Relaxed structures: bilayer PdI2O6

The layers stand free in vacuum.

One layer alone (4 I, 12 O and 2 Pd atoms), relaxed in r2SCAN+rVV10:
18
Lattice="5.8957 0 0 0 5.9421 0 0 0 29.16" pbc="T T F"
O 4.573 1.574 15.157
O 4.271 4.545 15.157
I 3.26 2.466 16.014
I 5.583 5.437 16.014
O 2.269 1.05 16.7
O 0.679 4.021 16.7
O 4.81 0.046 17.568
O 4.033 3.017 17.568
Pd 2.948 0 18.283
Pd 0 2.971 18.283
O 1.862 2.925 18.999
O 1.086 5.896 18.999
O 5.216 1.921 19.867
O 3.627 4.892 19.867
I 0.313 0.505 20.552
I 2.635 3.476 20.552
O 1.625 1.398 21.41
O 1.323 4.369 21.41
